Computed properties of Ti3MoIr2 (P-3m1)

This crystal was derived from Ti3MoRh2 (P-3m1; itself a constructed crystal) by replacing Rh by Ir.

Method
PBEsol: plane-wave DFT (GPAW), gave the structure
MACE-MPA-0: machine-learned potential, relaxed for itself
r2SCAN: meta-GGA DFT (VASP), at the PBEsol geometry

Computing times, on virtual CPUs of a shared Intel Xeon server
Method | k-points | One run
PBEsol (GPAW) | 9×9×3 | 4.2 min on 8 CPUs
r2SCAN (VASP) | 9×9×3 | not given
MACE-MPA-0 | n/a | under 1 s on 1 CPU
One run is the wall time to compute the 12-atom cell from scratch, at fixed geometry with those k-points, plus any analysis of its bands, orbitals and charges, which differs between methods.

The density of states is a broadened average over interpolated bands, and can be 20% or more from the value at the Fermi level itself.

Structure
data_Ti3MoIr2
_symmetry_space_group_name_H-M 'P-3m1'
_symmetry_Int_Tables_number 164
_cell_length_a 4.362
_cell_length_b 4.362
_cell_length_c 10.664
_cell_angle_alpha 90
_cell_angle_beta 90
_cell_angle_gamma 120
loop_
_atom_site_label
_atom_site_fract_x
_atom_site_fract_y
_atom_site_fract_z
Ti1 0 0 0.2466
Ti2 0.3333 0.6667 0.0829
Ti3 0.6667 0.3333 0.4126
Mo1 0.6667 0.3333 0.1702
Ir1 0 0 0
Ir2 0 0 0.5
Ir3 0.3333 0.6667 0.3381

Stability
At 0 K, MACE-MPA-0 finds no imaginary vibration in a supercell of 48 atoms.

Properties
Method | Formation energy (eV/atom) | Volume per atom (Å³) | Bulk modulus (GPa) | Density of states within 0.4 eV of E_F (states/eV per atom)
PBEsol | −0.759 | 14.64 | n/a | 0.35
MACE-MPA-0 | −0.741 | 15.04 | 221 | n/a
r2SCAN | n/a | n/a | n/a | 0.28

It has no band gap in PBEsol.